Relaxed structures from a DFT study of gaseous ZnEt(iPr); name: ethyl(isopropyl)zinc

They can include metastable forms and fragments. An ion may have rearranged or come apart. Learned potentials proposed many of the starting structures.

The neutral form of ZnEt(iPr) (5 C, 12 H and 1 Zn atoms, singlet), relaxed in ωB97X-D3(BJ):
18
pbc="F F F"
Zn -0.362 -0.13 0.655
C -1.956 -2.445 -0.243
C -1.659 -1.558 0.977
H -2.363 -1.863 -1.087
H -2.692 -3.236 -0.016
H -1.048 -2.951 -0.614
H -2.597 -1.101 1.345
H -1.292 -2.181 1.814
C 2.338 0.735 -0.012
C 0.944 1.296 0.311
C 0.472 2.255 -0.793
H 2.73 0.094 0.796
H 2.33 0.128 -0.935
H 3.074 1.545 -0.172
H 1.025 1.878 1.249
H 0.356 1.737 -1.762
H -0.498 2.723 -0.556
H 1.198 3.074 -0.957

The cation of ZnEt(iPr) (5 C, 12 H and 1 Zn atoms, charge +1, doublet), relaxed in ωB97X-D3(BJ):
18
pbc="F F F"
Zn -0.357 -0.131 0.658
C -1.94 -2.424 -0.258
C -1.665 -1.584 0.982
H -2.373 -1.834 -1.08
H -2.674 -3.208 -0.002
H -1.04 -2.936 -0.631
H -2.553 -1.052 1.357
H -1.215 -2.156 1.809
C 2.346 0.7 -0.001
C 1.066 1.434 0.271
C 0.427 2.239 -0.823
H 2.656 0.04 0.823
H 2.324 0.138 -0.948
H 3.146 1.463 -0.107
H 0.972 1.86 1.286
H 0.378 1.697 -1.781
H -0.569 2.626 -0.558
H 1.069 3.127 -0.996

The anion of ZnEt(iPr) (5 C, 12 H and 1 Zn atoms, charge -1, doublet), relaxed in ωB97X-D3(BJ):
18
pbc="F F F"
Zn 0.791 0.357 0.063
C 0.708 2.725 2.013
C -0.13 1.85 1.075
H 0.123 3.519 2.521
H 1.53 3.223 1.469
H 1.19 2.12 2.801
H -0.622 2.486 0.309
H -0.961 1.38 1.641
C -1.412 -1.288 -0.951
C 0.084 -1.062 -1.216
C 0.838 -2.393 -1.226
H -1.873 -2.009 -1.662
H -1.991 -0.349 -1.016
H -1.584 -1.697 0.063
H 0.184 -0.606 -2.223
H 0.803 -2.884 -0.236
H 0.417 -3.117 -1.958
H 1.905 -2.253 -1.467
